Relaxed structures from a DFT study of In on Mo's site in free-standing monolayer 2H-MoS2

They can include metastable forms and reference structures, such as a clean host or a free molecule. Learned potentials proposed many of the starting structures, and made any amorphous part.

A slab (InMo80S162, charge -2, net moment 1 μB), relaxed in r2SCAN+rVV10:
243
Lattice="28.5506 0 0 -14.2753 24.7256 0 0 0 19" pbc="T T F"
S 6.357 1.829 7.949
S 9.525 1.829 7.946
S 12.693 1.83 7.946
S 15.861 1.829 7.946
S 19.029 1.828 7.946
S 22.202 1.827 7.948
S 0.009 2.023 7.917
S 4.763 4.595 7.949
S 7.934 4.581 7.948
S 11.106 4.578 7.946
S 14.277 4.578 7.946
S 17.449 4.577 7.946
S 20.621 4.578 7.948
S 23.794 4.585 7.948
S -1.596 4.664 7.936
S 1.607 4.665 7.936
S 6.347 7.337 7.946
S 9.518 7.328 7.946
S 12.691 7.326 7.946
S 15.863 7.325 7.946
S 19.036 7.326 7.946
S 22.207 7.332 7.946
S -3.177 7.364 7.943
S 0.003 7.378 7.943
S 3.181 7.37 7.942
S -4.76 10.09 7.944
S -1.587 10.102 7.943
S 1.588 10.104 7.942
S 4.761 10.093 7.943
S 7.931 10.077 7.945
S 11.104 10.073 7.946
S 14.276 10.072 7.946
S 17.449 10.072 7.946
S 20.621 10.075 7.946
S -6.341 12.823 7.944
S -3.171 12.831 7.943
S -0.001 12.836 7.943
S 3.169 12.832 7.943
S 6.34 12.823 7.944
S 9.514 12.818 7.945
S 12.688 12.818 7.946
S 15.863 12.819 7.946
S 19.037 12.818 7.946
S -7.918 15.559 7.944
S -4.75 15.566 7.943
S -1.584 15.571 7.943
S 1.581 15.571 7.943
S 4.747 15.565 7.943
S 7.915 15.556 7.943
S 11.095 15.56 7.946
S 14.275 15.564 7.948
S 17.454 15.562 7.946
S -9.489 18.293 7.943
S -6.324 18.303 7.943
S -3.162 18.31 7.943
S -0.002 18.312 7.943
S 3.159 18.308 7.943
S 6.319 18.299 7.943
S 9.483 18.286 7.942
S 12.677 18.303 7.949
S 15.87 18.305 7.949
S -11.049 21.014 7.937
S -7.894 21.041 7.944
S 4.734 21.049 7.943
S 7.887 21.034 7.943
S 11.039 21.002 7.935
S -4.737 21.051 7.943
S -1.58 21.056 7.943
S 1.578 21.056 7.943
S -12.538 23.723 7.907
S 12.527 23.706 7.916
S -9.448 23.787 7.938
S -6.311 23.797 7.943
S -3.158 23.803 7.944
S 0 23.805 7.944
S 3.158 23.803 7.944
S 6.309 23.795 7.943
S 9.437 23.776 7.936
S 3.178 1.835 7.965
S 25.396 1.822 7.971
S 14.275 21.056 7.965
Mo 7.942 2.747 9.501
Mo 11.109 2.746 9.501
Mo 14.277 2.746 9.501
Mo 17.445 2.745 9.501
Mo 20.615 2.744 9.501
Mo 23.79 2.749 9.501
Mo 4.771 2.757 9.501
Mo -1.6 2.871 9.501
Mo 1.632 2.868 9.501
Mo -3.18 5.544 9.501
Mo 6.351 5.506 9.501
Mo 9.521 5.497 9.501
Mo 12.692 5.494 9.501
Mo 15.863 5.494 9.501
Mo 19.034 5.494 9.501
Mo 22.206 5.5 9.501
Mo 0.004 5.562 9.501
Mo 3.183 5.553 9.501
Mo 7.934 8.248 9.501
Mo 11.105 8.242 9.501
Mo 14.277 8.241 9.501
Mo 17.449 8.241 9.501
Mo 20.62 8.245 9.501
Mo -4.763 8.265 9.501
Mo -1.588 8.281 9.501
Mo 1.592 8.284 9.501
Mo 4.765 8.269 9.501
Mo -6.344 10.997 9.501
Mo -3.173 11.007 9.501
Mo 0 11.013 9.501
Mo 3.174 11.009 9.501
Mo 6.345 10.998 9.501
Mo 9.517 10.989 9.501
Mo 12.69 10.987 9.501
Mo 15.863 10.987 9.501
Mo 19.036 10.988 9.501
Mo -7.924 13.732 9.501
Mo -4.754 13.74 9.501
Mo -1.585 13.746 9.501
Mo 1.584 13.746 9.501
Mo 4.753 13.74 9.501
Mo 7.923 13.731 9.501
Mo 11.099 13.731 9.501
Mo 14.276 13.732 9.501
Mo 17.452 13.732 9.501
Mo -9.5 16.468 9.501
Mo -6.331 16.475 9.501
Mo -3.166 16.482 9.501
Mo -0.001 16.484 9.501
Mo 3.163 16.481 9.501
Mo 6.328 16.472 9.501
Mo 9.497 16.464 9.501
Mo 12.682 16.473 9.501
Mo 15.867 16.474 9.501
Mo -11.065 19.201 9.501
Mo -7.903 19.21 9.501
Mo -4.741 19.221 9.501
Mo -1.581 19.226 9.501
Mo 1.579 19.226 9.501
Mo 4.738 19.219 9.501
Mo 7.897 19.205 9.501
Mo 11.058 19.193 9.501
Mo 14.273 19.215 9.501
Mo -12.618 21.889 9.501
Mo 9.461 21.941 9.501
Mo 12.607 21.878 9.501
Mo -9.47 21.951 9.501
Mo -6.313 21.964 9.501
Mo -3.158 21.971 9.501
Mo -0.001 21.973 9.501
Mo 3.156 21.97 9.501
Mo 6.31 21.96 9.501
In -14.266 24.72 9.499
Mo -10.99 24.709 9.501
Mo -7.886 24.708 9.501
Mo -4.736 24.719 9.501
Mo -1.579 24.722 9.501
Mo 1.58 24.722 9.501
Mo 4.736 24.718 9.501
Mo 7.885 24.708 9.501
Mo 10.989 24.676 9.501
S 3.178 1.835 11.037
S 25.396 1.821 11.031
S 14.275 21.056 11.037
S 6.357 1.83 11.053
S 9.525 1.829 11.056
S 12.693 1.83 11.057
S 15.861 1.829 11.056
S 19.029 1.828 11.056
S 22.202 1.827 11.054
S 0.009 2.023 11.085
S 4.763 4.595 11.053
S 7.934 4.581 11.055
S 11.106 4.578 11.056
S 14.277 4.578 11.056
S 17.449 4.577 11.056
S 20.621 4.578 11.055
S 23.794 4.585 11.054
S -1.596 4.665 11.066
S 1.607 4.665 11.067
S 6.347 7.337 11.056
S 9.518 7.328 11.056
S 12.691 7.326 11.056
S 15.863 7.325 11.056
S 19.036 7.326 11.056
S 22.207 7.332 11.056
S -3.177 7.364 11.059
S 0.003 7.378 11.06
S 3.181 7.37 11.061
S -4.76 10.09 11.058
S -1.587 10.102 11.06
S 1.588 10.104 11.06
S 4.761 10.093 11.059
S 7.931 10.077 11.057
S 11.104 10.073 11.056
S 14.276 10.072 11.056
S 17.449 10.072 11.056
S 20.621 10.075 11.056
S -6.341 12.823 11.058
S -3.171 12.831 11.059
S -0.001 12.836 11.059
S 3.169 12.832 11.059
S 6.34 12.823 11.058
S 9.514 12.818 11.057
S 12.688 12.818 11.056
S 15.863 12.819 11.056
S 19.037 12.818 11.057
S -7.918 15.559 11.058
S -4.75 15.566 11.059
S -1.584 15.571 11.059
S 1.581 15.571 11.059
S 4.747 15.565 11.059
S 7.915 15.556 11.059
S 11.095 15.56 11.056
S 14.275 15.564 11.055
S 17.454 15.562 11.056
S -9.489 18.293 11.06
S -6.324 18.303 11.059
S -3.162 18.31 11.059
S -0.002 18.312 11.059
S 3.159 18.308 11.059
S 6.319 18.299 11.06
S 9.483 18.286 11.06
S 12.677 18.303 11.053
S 15.869 18.305 11.053
S -11.049 21.014 11.065
S -7.894 21.041 11.058
S 4.734 21.049 11.06
S 7.887 21.034 11.06
S 11.039 21.002 11.066
S -4.737 21.051 11.059
S -1.58 21.056 11.059
S 1.578 21.056 11.059
S -12.54 23.724 11.093
S 12.529 23.707 11.084
S -9.448 23.787 11.064
S -6.311 23.797 11.06
S -3.158 23.803 11.058
S 0 23.805 11.058
S 3.158 23.803 11.058
S 6.309 23.795 11.059
S 9.438 23.776 11.066
